Relaxed surfaces of TlTe13GeCu3In6 (R3)

Miller indices refer to the conventional cell with roughly a = 11.4 Å, c = 20.9 Å. A slab's termination, or an adsorbate's site, needn't be the most stable one. Unless it was free, the lattice is the bulk crystal's, which may come from another functional.

A (01-12) slab (6 Cu, 2 Ge, 12 In, 26 Te and 2 Tl atoms), relaxed in r2SCAN+rVV10 with the first 23 atoms held:
48
Lattice="9.5998 0 0 0 11.4317 0 0 0 28.8339" pbc="T T F"
Te 6.669 2.59 11.521
Te 2.066 8.391 11.558
In 3.993 6.394 12.002
In 8.743 0.875 12.144
Te 3.023 3.844 12.569
Te 7.743 9.743 12.655
Tl 4.662 0 12.796
Cu 0.131 8.115 13.23
Te 8.925 5.716 13.304
Cu 1.043 4.083 14.195
Te 0.545 1.574 14.445
Te 5.19 7.485 14.389
Ge 7.043 5.716 15.086
Te 5.972 3.289 15.216
Te 1.292 9.23 15.234
In 3.023 7.298 16.243
In 8.061 1.621 16.299
Te 6.644 10.628 16.394
Te 1.865 4.814 16.586
Te 3.167 0.627 17.214
In 8.869 9.132 17.152
In 4.065 3.259 17.343
Te 8.079 6.373 17.441
Te 8.196 1.585 7.262
Te 4.039 3.328 7.946
Ge 0.625 11.427 7.871
Te 8.787 9.045 8.086
In 5.992 1.604 8.942
Te 9.446 4.58 9.077
In 0.531 7.162 9.643
Te 4.658 10.648 9.557
In 2.174 3.215 9.95
Te 5.961 6.345 10.043
In 6.804 9.03 10.116
Te 1.346 0.551 10.482
Cu 7.843 4.905 11.104
Cu 5.076 10.682 18.434
Te 3.933 8.288 18.731
In 0.961 0.655 18.829
Te 8.798 2.776 18.83
In 5.967 6.51 19.422
Tl 1.274 6.005 19.78
Te 0.211 9.597 19.799
Cu 6.602 2.132 19.854
Te 4.848 3.961 19.91
Te 6.033 11.32 20.661
Cu 7.496 9.371 20.774
Te 7.752 6.985 21.438

A (01-12) slab (6 Cu, 2 Ge, 12 In, 26 Te and 2 Tl atoms), relaxed in r2SCAN+rVV10 with the first 16 atoms held:
48
Lattice="9.5998 0 0 0 11.4317 0 0 0 28.3439" pbc="T T F"
Cu 0.98 10.665 12.336
Te 4.859 2.675 12.717
Te 9.462 8.306 12.68
In 6.786 0.678 13.161
In 1.936 6.591 13.303
Te 5.816 9.56 13.728
Te 0.937 4.027 13.814
Tl 7.455 5.716 13.955
Cu 2.924 2.399 14.389
Te 2.118 0 14.463
Cu 3.836 9.799 15.353
Te 7.983 1.769 15.548
Te 3.338 7.29 15.603
Ge 0.236 0 16.245
Te 4.085 3.514 16.392
Te 8.765 9.005 16.374
Te 4.723 5.458 7.316
Te 1.192 7.351 8.187
Cu 5.83 7.401 8.218
Te 6.061 1.542 8.312
Cu 6.176 3.952 8.768
Ge 2.897 5.707 9.115
Te 1.935 3.257 9.192
Te 6.946 9.308 9.188
In 8.792 7.372 10.112
In 4.119 1.614 10.215
Te 2.656 10.631 10.37
Te 7.507 4.947 10.696
In 4.859 9.12 11.099
Te 8.746 0.629 11.204
In 0.057 3.257 11.295
Te 4.059 6.353 11.432
In 5.855 1.656 17.418
Te 0.015 4.937 17.479
In 1.298 7.464 17.495
Te 4.721 10.56 17.663
In 2.138 3.383 18.393
Te 5.981 6.383 18.384
In 6.902 9.017 18.518
Te 1.35 0.645 18.785
Cu 7.654 4.616 18.957
Te 6.626 2.621 20.032
In 3.783 6.252 20.023
In 8.512 0.66 20.074
Te 2.013 8.334 20.086
Tl 4.121 11.003 20.776
Te 2.996 3.844 21.011
Te 7.621 9.726 21.107

A (10-11) slab (6 Cu, 2 Ge, 12 In, 26 Te and 2 Tl atoms), relaxed in r2SCAN+rVV10 with the first 25 atoms held:
48
Lattice="9.5998 0 0 -2.7932 9.1844 0 0 0 31.9204" pbc="T T F"
Ge 0.236 6.939 11.489
Te -0.137 2.203 11.717
Cu 3.836 5.225 12.212
Te 4.066 0.007 12.44
Te 4.659 7.552 13.129
In 1.936 1.624 13.448
Te -0.834 5.53 13.469
Te 3.338 3.86 14.332
Tl 7.455 1.589 14.538
In 6.859 7.177 14.817
In 1.255 5.34 15.449
Te 0.937 0.428 15.772
Te 2.066 7.913 16.148
Te 5.96 5.438 16.797
Te -0.162 3.905 17.406
Cu 0.131 9.05 17.405
Te 4.085 2.127 17.779
In 3.993 7.017 17.987
Te 7.983 0.38 18.619
Cu 7.786 5.472 18.605
In 2.062 3.568 19.049
Te -0.675 7.615 19.329
In 5.817 1.715 19.919
Te 3.023 5.874 20.336
Ge -2.557 9.009 20.438
Te 4.487 4.827 7.57
Te -0.75 3.427 7.724
Te 3.048 2.467 8.323
Te 4.093 9.091 8.799
Cu 3.538 6.669 8.937
In 6.917 4.634 9.139
Cu 0.957 3.296 9.569
Te -1.605 7.377 9.649
In 4.965 1.507 10.144
Te 2.034 5.436 10.481
In 5.887 8.798 10.938
Te 5.89 3.738 11.597
Te 6.761 4.265 20.666
Cu 0.993 7.229 21.226
Te 1.241 2.125 21.441
Te 4.647 0.397 22.106
In -0.83 3.823 22.547
Te 6.096 7.59 22.541
Tl 4.407 3.949 22.957
In 7.154 0.427 23.251
Te 0.611 5.975 23.449
In -0.871 8.55 24.056
Te 7.634 2.577 24.802

A (11-20) slab (6 Cu, 2 Ge, 12 In, 26 Te and 2 Tl atoms), relaxed in r2SCAN+rVV10 with the first 17 atoms held:
48
Lattice="9.5998 0 0 -4.0135 14.3782 0 0 0 26.0872" pbc="T T F"
In 0.99 2.833 11.239
Te 6.262 8.224 11.231
In -1.255 10.078 11.278
Te 8.424 0.979 11.427
Cu -0.131 14.199 12.056
Te 0.137 5.3 12.248
Te -2.066 12.526 12.332
Te 0.834 8.995 12.946
In 2.741 11.122 12.916
In 4.744 3.742 13.074
Te 2.721 1.824 13.171
Te 3.784 6.348 13.502
Cu 5.763 7.973 13.741
Te 1.856 13.623 13.685
Te 4.941 10.365 14.471
Te 6.969 2.984 14.569
Cu -0.98 4.956 14.606
Te 7.343 1.751 7.19
Te -2.985 13.244 7.728
In -0.43 3.673 7.822
In 6.674 10.108 7.835
Te -0.915 6.355 7.921
Cu 2.518 0.676 8.553
Te 2.143 3.151 8.673
Te 0.046 10.061 8.836
Cu 1.539 11.969 9.5
Ge 6.559 1.639 9.644
Te 0.616 14.247 9.632
Tl 1.774 7.248 9.82
Te 5.535 4.009 10.309
Te 3.706 11.006 10.263
In 5.67 13.03 10.285
In 7.661 5.927 10.519
Tl 5.048 13.699 15.191
Te 7.554 7.13 15.28
Ge -0.205 9.034 15.423
In 2.662 5.844 16.032
Te 0.746 3.921 16.149
Te -1.215 11.227 16.295
In 0.92 13.08 16.296
In 5.13 2.961 16.652
In 3.867 10.138 17.043
Te 1.638 8.286 17.166
Te 3.525 0.898 17.292
Cu 6.155 7.292 17.34
Te 3.197 12.716 17.827
Te 4.7 5.348 17.976
Te 6 9.361 18.602

A (2-1-13) slab (9 Cu, 3 Ge, 18 In, 39 Te and 3 Tl atoms), relaxed in r2SCAN+rVV10 with the first 27 atoms held:
72
Lattice="9.5998 0 0 2.7932 18.5936 0 0 0 27.6336" pbc="T T F"
Te 7.534 7.648 11.594
Te 9.055 15.05 11.62
Te 8.327 3.732 11.819
Te 10.275 10.79 12.17
Cu 8.556 12.639 12.359
Te 2.956 17.996 12.498
In 7.537 1.076 12.619
Cu 9.469 8.549 13.029
Te 3.627 13.767 12.994
Te 1.856 6.825 13.128
In 11.138 15.724 13.348
In 0.857 4.263 13.648
Te 2.931 2.44 13.736
Ge 2.557 11.479 13.813
Te 6.433 16.994 13.808
Tl 4.938 5.322 13.911
Te 4.41 9.577 13.854
Cu 1.813 0.131 14.331
Te 7.734 12.89 14.848
In 5.534 14.617 14.944
Te 6.577 1.689 15.188
Te 8.308 8.295 15.308
In 6.576 10.467 15.491
In 8.4 17.712 15.651
Te 9.055 4.507 16.04
Te 10.327 15.699 16.014
Te 11.12 11.783 16.239
Te 8.111 14.404 7.333
Te 6.015 7.168 7.369
Te 7.479 2.91 7.843
Te 9.709 9.98 8.07
Te 11.258 17.43 8.084
Cu 6.168 4.997 8.482
Te 10.363 5.741 8.547
In 8.035 12.078 8.64
In 8.247 7.707 8.895
Cu 7.096 0.709 9.026
In 10.277 15.004 9.013
Te 1.658 1.632 9.154
Te 2.793 13.212 9.237
Ge 9.426 3.411 9.426
Te 3.604 9.069 9.378
Tl 4.203 16.518 9.66
Cu 1.767 10.977 9.844
In 2.661 6.64 10.462
Te 4.818 4.84 10.63
Te 5.478 0.23 10.882
Te 6.451 12.253 10.891
In 3.62 2.337 10.999
In 5.64 9.646 11.224
Te 0.808 0.248 16.701
Te 2.971 7.362 16.728
Cu 8.57 2.056 16.825
In 10.381 9.09 17.001
Te 3.671 3.068 17.309
In 3.962 12.319 17.515
Te 4.579 14.98 17.593
In 1.656 5.072 17.694
Cu 12.106 16.701 17.658
Cu 4.805 8.174 18.198
Te 5.817 10.464 18.279
Te 7.283 17.698 18.278
Tl 8.44 14.317 18.356
Ge 2.419 0.977 18.7
In 5.808 3.842 18.908
In 9.948 18.256 19.044
Te 8.001 2.269 19.402
Te 9.479 9.612 19.579
Te 5.977 6.504 19.689
In 8.718 7.001 19.741
Te 11.071 16.01 19.953
Te 0.911 5.065 20.359

A (02-21) slab (9 Cu, 3 Ge, 18 In, 39 Te and 3 Tl atoms), relaxed in r2SCAN+rVV10 with the first 29 atoms held:
72
Lattice="11.4317 0 0 -5.7159 14.3272 0 0 0 28.6183" pbc="T T F"
In 6.591 9.601 11.625
Te 4.027 10.722 11.566
Te 1.769 13.801 11.784
Te 4.814 3.452 12.017
In 7.298 2.278 12.301
Te 2.675 6.779 12.586
Te 0 10.026 12.72
Te -2.427 13.539 12.892
Cu 2.399 9.292 13.061
Te 0.627 2.641 13.213
Ge 0 12.548 13.317
In 3.259 1.929 13.775
In 0.678 5.335 13.936
Te -1.871 6.458 13.94
Te 4.912 13.549 14.248
Te 7.29 9.543 14.319
Cu -1.632 8.986 14.352
Te 8.306 2.778 14.863
In -4.095 12.275 14.878
Tl 5.716 5.154 14.959
Cu 10.665 1.639 15.126
Te 3.514 9.293 15.376
Te 0.657 12.833 15.875
In 3.416 12.005 16.021
In 6.591 1.297 16.442
Te 4.027 2.418 16.383
Te 1.769 5.497 16.601
Te -0.902 9.475 16.834
In 1.582 8.301 17.118
Te 5.006 11.527 7.268
Te 8.854 0.561 7.934
Te 5.427 3.092 7.861
Te 3.399 7.451 8.126
In 6.65 9.425 8.127
Ge 6.021 6.742 8.316
Te 0.586 10.95 8.382
Te 4.233 0.615 8.482
Cu 7.637 2.615 8.814
In 3.2 10.176 8.923
In 0.946 13.63 8.978
Te 1.494 3.551 9.191
Te -0.766 7.469 9.42
Cu 3.763 2.838 9.784
Te -3.097 10.919 9.888
Tl 5.481 13.495 9.929
In 1.674 6.16 10.023
Cu -0.768 9.876 10.307
Te 9.271 3.307 10.586
Te 6.338 6.832 11.029
In -2.36 6.071 11.187
Te -3.062 12.894 17.332
Te 0.073 1.727 17.495
Te 8.988 5.444 17.6
Te 6.362 8.845 18.017
Cu 2.48 1.017 18.12
Ge -0.059 4.249 18.088
Cu 9.57 0.623 18.547
In -2.482 8.148 18.715
Te 3.802 12.438 18.774
In 6.471 11.546 18.938
Te 7.258 1.35 19.213
In 7.234 4.105 19.305
Cu 4.775 7.558 19.445
Te 2.593 8.758 19.763
Tl -0.905 11.987 19.811
In 3.466 3.075 19.99
Te 2.882 0.369 20.63
Te 0.688 4.361 20.616
Te 5.236 5.406 20.598
In 0.583 7.146 20.653
Te -1.763 8.286 21.381
Te -3.733 11.939 21.374

A (02-21) slab (9 Cu, 3 Ge, 18 In, 39 Te and 3 Tl atoms), relaxed in r2SCAN+rVV10 with the first 29 atoms held:
72
Lattice="11.4317 0 0 -5.7159 14.3272 0 0 0 28.6183" pbc="T T F"
In 6.591 9.601 11.625
Te 4.027 10.722 11.566
Te 1.769 13.801 11.784
Te 4.814 3.452 12.017
In 7.298 2.278 12.301
Te 2.675 6.779 12.586
Te 0 10.026 12.72
Te -2.427 13.539 12.892
Cu 2.399 9.292 13.061
Te 0.627 2.641 13.213
Ge 0 12.548 13.317
In 3.259 1.929 13.775
In 0.678 5.335 13.936
Te -1.871 6.458 13.94
Te 4.912 13.549 14.248
Te 7.29 9.543 14.319
Cu -1.632 8.986 14.352
Te 8.306 2.778 14.863
In -4.095 12.275 14.878
Tl 5.716 5.154 14.959
Cu 10.665 1.639 15.126
Te 3.514 9.293 15.376
Te 0.657 12.833 15.875
In 3.416 12.005 16.021
In 6.591 1.297 16.442
Te 4.027 2.418 16.383
Te 1.769 5.497 16.601
Te -0.902 9.475 16.834
In 1.582 8.301 17.118
Te 5.044 11.462 7.259
Te 5.532 3.234 7.892
Te 8.939 0.53 7.958
Te 3.398 7.421 8.141
In 6.671 9.351 8.124
Te 4.317 0.719 8.387
Ge 6.004 6.676 8.357
Te 0.6 10.967 8.391
Cu 7.732 2.598 8.787
In 3.211 10.16 8.92
In 0.973 13.663 8.959
Te 1.469 3.5 9.281
Te -0.761 7.457 9.421
Cu 3.806 2.902 9.748
Te -3.087 10.88 9.871
Tl 5.535 13.449 9.907
In 1.668 6.129 10.032
Cu -0.75 9.865 10.302
Te 9.296 3.293 10.624
Te 6.337 6.822 11.061
In -2.36 6.058 11.188
Te -3.061 12.895 17.331
Te 0.074 1.727 17.494
Te 8.981 5.442 17.595
Te 6.36 8.845 18.017
Cu 2.481 1.019 18.12
Ge -0.063 4.251 18.085
Cu 9.571 0.624 18.546
In -2.485 8.143 18.711
Te 3.804 12.439 18.774
In 6.472 11.547 18.938
Te 7.259 1.347 19.214
In 7.231 4.102 19.304
Cu 4.774 7.557 19.445
Te 2.593 8.76 19.762
Tl -0.904 11.968 19.806
In 3.451 3.08 19.984
Te 2.887 0.371 20.629
Te 0.68 4.364 20.615
Te 5.231 5.402 20.594
In 0.582 7.15 20.652
Te -1.764 8.29 21.377
Te -3.732 11.943 21.375

A (3-1-21) slab (9 Cu, 3 Ge, 18 In, 39 Te and 3 Tl atoms), relaxed in r2SCAN+rVV10 with the first 31 atoms held:
72
Lattice="9.5998 0 0 1.2203 22.3118 0 0 0 26.6058" pbc="T T F"
Te 1.292 15.097 11.014
In 1.255 8.693 11.275
Cu 9.73 12.875 11.579
In 8.869 16.927 11.6
Te 7.452 1.375 11.946
Tl 7.455 4.891 11.945
Te 9.83 19.555 11.854
Cu 7.85 21.188 12.039
Te 5.96 9.322 12.47
Te 5.19 13.834 12.484
Te 3.876 18.221 12.797
In 3.993 11.247 12.927
In 3.023 15.578 13.14
Te 3.179 21.971 13.068
Te 0.937 4.323 13.541
In 9.652 1.708 13.643
Te 9.437 8.163 13.643
Te 8.925 12.332 13.916
Cu 7.786 10.079 14.112
Te 8.079 16.499 14.341
Ge 7.043 14.054 14.373
Te 7.352 20.787 14.528
Te 4.859 2.916 14.567
In 5.95 18.384 14.615
Te 4.085 6.684 14.697
In 4.048 0.279 14.958
Cu 2.924 4.461 15.262
In 2.062 8.513 15.283
Te 3.023 11.142 15.537
Te 1.865 15.273 15.629
Tl 1.869 18.79 15.628
Te 9.054 20.246 7.155
Te 7.186 0.874 7.271
In 8.614 17.389 7.878
Cu 7.329 21.414 8.572
Te 2.956 17.687 8.738
Te 1.362 0.051 8.849
Te 9.283 4.406 9.209
Te 8.875 8.293 9.344
In 1.367 19.829 9.309
In 8.721 1.714 9.479
Te 7.899 12.962 9.79
Te 6.671 16.66 9.927
Cu 4.753 18.383 10.351
Te 5.966 20.667 10.439
Te 4.069 2.708 10.456
In 7.562 10.39 10.479
Ge 3.101 0.371 10.77
Te 3.321 6.894 10.793
In 1.919 4.505 10.892
Te 2.105 11.357 10.911
Te 8.118 5.621 15.937
Cu 0.968 12.7 15.852
Te 8.668 1.002 16.227
In 6.88 3.166 16.485
Te 6.597 9.908 16.508
In 4.402 15.638 16.65
In 5.895 7.166 16.778
Te 6.327 13.727 16.858
Cu 1.224 1.794 17.194
Te 4.813 18.263 17.213
Te 3.946 22.108 17.406
Te 1.88 4.143 17.592
In 9.062 10.2 17.621
Te 1.248 8.081 18.02
In 5.247 0.704 18.409
Ge 9.4 5.696 18.356
Te 10.158 12.528 18.41
Cu 3.932 4.914 18.687
Tl 3.355 10.809 18.753
Te 5.94 3.423 19.191
Te 5.553 6.554 19.487

A (3-1-21) slab (9 Cu, 3 Ge, 18 In, 39 Te and 3 Tl atoms), relaxed in r2SCAN+rVV10 with the first 31 atoms held:
72
Lattice="9.5998 0 0 1.2203 22.3118 0 0 0 26.6058" pbc="T T F"
Te 1.292 15.097 11.014
In 1.255 8.693 11.275
Cu 9.73 12.875 11.579
In 8.869 16.927 11.6
Te 7.452 1.375 11.946
Tl 7.455 4.891 11.945
Te 9.83 19.555 11.854
Cu 7.85 21.188 12.039
Te 5.96 9.322 12.47
Te 5.19 13.834 12.484
Te 3.876 18.221 12.797
In 3.993 11.247 12.927
In 3.023 15.578 13.14
Te 3.179 21.971 13.068
Te 0.937 4.323 13.541
In 9.652 1.708 13.643
Te 9.437 8.163 13.643
Te 8.925 12.332 13.916
Cu 7.786 10.079 14.112
Te 8.079 16.499 14.341
Ge 7.043 14.054 14.373
Te 7.352 20.787 14.528
Te 4.859 2.916 14.567
In 5.95 18.384 14.615
Te 4.085 6.684 14.697
In 4.048 0.279 14.958
Cu 2.924 4.461 15.262
In 2.062 8.513 15.283
Te 3.023 11.142 15.537
Te 1.865 15.273 15.629
Tl 1.869 18.79 15.628
Te 9.071 20.27 7.166
Te 7.186 0.891 7.279
In 8.647 17.429 7.924
Cu 7.338 21.424 8.584
Te 3.006 17.75 8.668
Te 1.377 0.071 8.857
Te 9.292 4.408 9.211
In 1.396 19.843 9.316
Te 8.852 8.247 9.376
In 8.729 1.718 9.482
Te 7.876 12.954 9.811
Te 6.669 16.665 9.92
Cu 4.763 18.383 10.353
Te 5.962 20.677 10.441
Te 4.086 2.729 10.475
In 7.56 10.377 10.464
Ge 3.114 0.391 10.779
Te 3.329 6.897 10.809
In 1.925 4.512 10.892
Te 2.099 11.345 10.914
Cu 0.97 12.709 15.846
Te 8.122 5.628 15.931
Te 8.665 1.007 16.228
In 6.883 3.174 16.481
Te 6.596 9.91 16.504
In 4.401 15.638 16.648
In 5.898 7.169 16.777
Te 6.321 13.721 16.856
Cu 1.228 1.788 17.192
Te 4.812 18.262 17.214
Te 3.957 22.109 17.412
Te 1.881 4.14 17.588
In 9.064 10.203 17.614
Te 1.251 8.086 18.022
Ge 9.405 5.701 18.349
In 5.264 0.708 18.404
Te 10.15 12.534 18.404
Cu 3.933 4.902 18.688
Tl 3.352 10.837 18.752
Te 5.953 3.431 19.188
Te 5.547 6.553 19.486

A (14-50) slab (15 Cu, 5 Ge, 30 In, 65 Te and 5 Tl atoms), relaxed in r2SCAN+rVV10 with the first 48 atoms held:
120
Lattice="18.8022 0 0 -7.7535 19.4225 0 0 0 25.7263" pbc="T T F"
Te -1.724 17.802 11.521
In 4.969 0.957 11.614
Te 0.956 4.413 11.641
Te -2.709 14.082 11.614
In 12.908 8.024 11.716
Te 1.973 8.099 11.702
Te 3.815 16.687 11.68
Cu 3.14 19.168 11.742
Te -7.553 19.308 11.685
Te 12.933 1.245 11.78
In 17.765 2.457 11.815
Ge 11.972 3.652 11.78
Cu 5.9 5.258 11.76
Te 7.754 7.126 11.823
Tl 9.331 10.269 11.78
In 1.114 10.821 11.807
In -4.673 12.12 11.846
Cu -3.842 16.381 11.837
Te -3.578 9.555 11.918
Te 3.076 12.765 11.875
Te 9.906 14.938 11.901
In 8.961 17.563 11.88
Te 6.933 2.92 12.045
Te 13.977 5.385 11.952
Te 6.653 13.64 13.681
Te 9.333 0.251 13.801
Te 5.668 9.92 13.775
Te 12.192 12.525 13.84
Te 0.824 15.146 13.846
In 5.592 16.218 13.774
Cu 14.277 1.096 13.921
In 2.482 3.862 13.877
Te 10.35 3.937 13.863
Tl -1.095 6.107 13.94
Cu 11.516 15.006 13.903
Te -5.246 16.505 13.94
Ge -6.207 18.912 13.94
Te 16.131 2.964 13.984
In 9.49 6.659 13.968
In 3.704 7.958 14.006
Te 11.452 8.603 14.035
Cu 4.534 12.219 13.997
In -1.465 13.401 14.04
In -0.414 17.717 13.976
Te 3.551 1.223 14.112
Te 4.798 5.393 14.078
Te -0.52 10.776 14.061
Te 7.556 18.18 14.205
Te 1.286 3.752 7.007
Te 8.25 6.262 7.196
Te 7.441 3.311 7.311
Te 2.347 8.155 7.43
Te 2.887 12.933 7.432
In 5.557 1.195 7.999
In 1.451 10.732 8.037
In 0.538 5.986 8.159
Cu 6.257 5.319 8.263
Te -1.935 7.181 8.563
Te 16.563 2.512 9.242
Te 6.845 13.695 9.209
Cu 2.211 4.001 9.391
Te 7.725 18.134 9.411
Te 3.171 1.554 9.547
Te 10.797 4.036 9.512
Te 11.344 8.607 9.506
Te 5.713 9.603 9.534
In 15.398 5.01 9.553
Te -0.691 11.274 9.63
In 4.571 12.152 9.567
Te 12.511 12.323 9.584
Te 1.73 19.153 9.587
In 9.478 6.565 9.704
Ge 3.757 7.969 9.712
Te -5.121 17.062 9.706
In 8.528 2.247 9.828
Te 4.359 5.442 9.775
Cu -2.02 9.19 10.021
Tl 1.135 14.802 10.118
In 5.986 16.087 10.077
Cu 14.781 1.018 10.164
In 12.171 14.941 10.285
In -0.501 2.247 15.539
Te 14.199 5.708 15.489
Cu 1.537 10.71 15.506
Te 9.337 11.069 15.809
Te 9.908 15.606 15.86
Cu 12.781 7.714 16.003
Te 1.832 8.279 16.028
In 12.275 3.875 16.112
Te 0.872 4.539 16.095
In 13.743 12.042 16.119
Ge 2.178 14.778 16.137
Te -2.151 18.085 16.134
In 3.129 19.232 16.055
In 7.033 9.449 16.184
Te 3.22 12.382 16.174
In 7.999 13.527 16.157
Cu -4.031 16.205 16.209
Te 13.258 1.239 16.273
Te 4.173 16.546 16.256
Te -7.367 19.199 16.259
Te 8.103 6.856 16.409
Te -2.921 13.87 16.381
Tl 8.128 2.821 16.474
Te 14.451 9.438 16.931
Cu 10.584 6.761 17.225
Tl 7.499 17.148 17.584
In 4.253 7.414 17.686
In 11.845 15.099 17.71
In 0.074 17.622 17.665
Cu 5.166 12.408 17.754
Te 10.501 4.366 18.109
Te 11.976 8.673 18.239
Te 0.767 15.029 18.267
Te 9.38 0.325 18.385
Ge 10.17 10.752 18.383
Te -5.154 16.914 18.393
Te 5.569 10.005 18.459
Te 12.258 12.499 18.557
Te 6.811 14.066 18.557

A (14-50) slab (15 Cu, 5 Ge, 30 In, 65 Te and 5 Tl atoms), relaxed in r2SCAN+rVV10 with the first 48 atoms held:
120
Lattice="18.8022 0 0 -7.7535 19.4225 0 0 0 25.7263" pbc="T T F"
Te -1.724 17.802 11.521
In 4.969 0.957 11.614
Te 0.956 4.413 11.641
Te -2.709 14.082 11.614
In 12.908 8.024 11.716
Te 1.973 8.099 11.702
Te 3.815 16.687 11.68
Cu 3.14 19.168 11.742
Te -7.553 19.308 11.685
Te 12.933 1.245 11.78
In 17.765 2.457 11.815
Ge 11.972 3.652 11.78
Cu 5.9 5.258 11.76
Te 7.754 7.126 11.823
Tl 9.331 10.269 11.78
In 1.114 10.821 11.807
In -4.673 12.12 11.846
Cu -3.842 16.381 11.837
Te -3.578 9.555 11.918
Te 3.076 12.765 11.875
Te 9.906 14.938 11.901
In 8.961 17.563 11.88
Te 6.933 2.92 12.045
Te 13.977 5.385 11.952
Te 6.653 13.64 13.681
Te 9.333 0.251 13.801
Te 5.668 9.92 13.775
Te 12.192 12.525 13.84
Te 0.824 15.146 13.846
In 5.592 16.218 13.774
Cu 14.277 1.096 13.921
In 2.482 3.862 13.877
Te 10.35 3.937 13.863
Tl -1.095 6.107 13.94
Cu 11.516 15.006 13.903
Te -5.246 16.505 13.94
Ge -6.207 18.912 13.94
Te 16.131 2.964 13.984
In 9.49 6.659 13.968
In 3.704 7.958 14.006
Te 11.452 8.603 14.035
Cu 4.534 12.219 13.997
In -1.465 13.401 14.04
In -0.414 17.717 13.976
Te 3.551 1.223 14.112
Te 4.798 5.393 14.078
Te -0.52 10.776 14.061
Te 7.556 18.18 14.205
Te 1.27 3.748 7.014
Te 8.251 6.26 7.198
Te 7.443 3.312 7.308
Te 2.347 8.162 7.428
Te 2.888 12.937 7.434
In 5.557 1.191 7.994
In 1.449 10.739 8.038
In 0.546 5.994 8.158
Cu 6.254 5.317 8.259
Te -1.933 7.191 8.555
Te 16.559 2.517 9.242
Te 6.846 13.701 9.208
Cu 2.217 4 9.392
Te 7.727 18.138 9.41
Te 3.172 1.555 9.547
Te 10.797 4.032 9.511
Te 11.346 8.602 9.504
Te 5.713 9.605 9.534
In 15.426 5.022 9.573
Te -0.693 11.281 9.63
In 4.573 12.155 9.567
Te 12.506 12.323 9.589
Te 1.729 19.151 9.585
In 9.479 6.561 9.707
Ge 3.755 7.972 9.713
Te -5.121 17.065 9.703
In 8.526 2.244 9.828
Te 4.358 5.444 9.774
Cu -2.023 9.197 10.018
Tl 1.121 14.801 10.127
In 5.985 16.092 10.075
Cu 14.78 1.02 10.163
In 12.173 14.945 10.285
In -0.501 2.249 15.542
Te 14.213 5.702 15.534
Cu 1.541 10.699 15.502
Te 9.321 11.062 15.819
Te 9.904 15.599 15.86
Cu 12.779 7.71 16.003
Te 1.835 8.266 16.022
In 12.274 3.874 16.111
Te 0.871 4.54 16.095
In 13.741 12.044 16.12
Ge 2.186 14.764 16.135
Te -2.151 18.084 16.136
In 3.132 19.223 16.053
In 7.015 9.437 16.192
Te 3.23 12.362 16.183
In 7.988 13.524 16.163
Cu -4.031 16.205 16.208
Te 13.255 1.238 16.273
Te 4.176 16.542 16.257
Te -7.374 19.196 16.257
Tl 8.098 2.771 16.432
Te 8.102 6.843 16.403
Te -2.922 13.87 16.382
Te 14.444 9.438 16.932
Cu 10.58 6.761 17.221
Tl 7.515 17.169 17.589
In 4.215 7.268 17.723
In 11.844 15.099 17.708
In 0.076 17.605 17.662
Cu 5.178 12.346 17.771
Te 10.463 4.357 18.081
Te 11.972 8.672 18.242
Te 0.77 15.017 18.266
Te 9.374 0.318 18.377
Te 5.515 9.937 18.443
Ge 10.165 10.75 18.388
Te -5.153 16.91 18.394
Te 6.761 14.093 18.531
Te 12.254 12.498 18.558

A (01-15) slab (9 Cu, 3 Ge, 18 In, 39 Te and 3 Tl atoms), relaxed in r2SCAN+rVV10 with the first 27 atoms held:
72
Lattice="11.4317 0 0 5.7159 17.9124 0 0 0 25.857" pbc="T T F"
Te 3.844 10.037 10.951
In 8.975 16.286 11.053
Te 4.814 0.693 11.243
Te 6.343 17.161 11.295
Ge 5.716 5.345 11.644
Cu 4.949 15.026 11.618
Te 7.485 7.323 11.749
In 12.307 13.762 12.119
Te 3.289 6.274 12.192
In 1.621 3.926 12.346
Te 14.022 15.911 12.381
Cu 8.115 12.421 12.718
In 9.132 2.844 12.803
Te 10.628 5.186 13.001
Te 9.743 14.472 12.989
Te 5.716 13.129 13.109
Cu 4.083 11.198 13.235
Te 6.373 3.451 13.385
Te 13.006 11.554 13.664
In 0.678 0.257 13.896
Te 9.23 10.553 14.087
Te 2.675 2.2 14.263
In 7.298 8.563 14.316
Tl 11.432 17.238 14.354
Te 9.56 0.918 14.804
In 3.259 7.167 14.906
Te 4.814 9.485 15.095
Te 10.82 10.016 6.98
Te 6.314 8.482 7.392
In 9.073 8.127 7.511
Ge 11.695 14.351 7.494
Te 2.517 7.366 7.824
Te 13.203 16.491 7.786
Cu 4.844 6.625 8.279
Te 9.262 15.411 8.327
In 12.445 5.358 8.699
Te 9.69 5.711 8.737
Te 5.058 14.498 8.759
In 7.544 13.366 9.05
Te 5.658 4.441 9.212
Cu 8.097 3.859 9.398
Te 12.35 12.605 9.564
Te 1.526 2.836 9.746
Cu 4.009 2.681 9.923
Tl 11.852 9.107 9.87
In 6.383 9.383 10.036
Te 9.169 1.77 10.217
In 15.093 12.717 10.271
In 12.99 17.569 10.309
Te 8.484 11.229 10.426
Te 11.975 7.72 15.224
Ge 5.646 14.29 15.531
Cu 10.683 5.401 15.571
Te 7.338 16.376 15.856
In 6.458 4.561 16.045
Cu 10.515 2.757 16.129
Te 8.337 6.576 16.202
In 13.168 12.872 16.159
Te 14.799 15.143 16.316
Cu 2.574 3.493 16.61
In 9.1 11.902 16.591
Te 10.767 14.104 16.784
Te 6.409 1.862 16.982
Te 4.031 5.549 16.971
In 1.198 1.296 17.122
In 11.886 9.46 17.386
Te 6.519 12.701 17.383
Te 11.686 4.255 17.614
Te 3.934 1.861 18.22
Tl 5.607 9.597 18.172
Te 13.976 11.027 18.157
Te 9.455 9.876 18.512
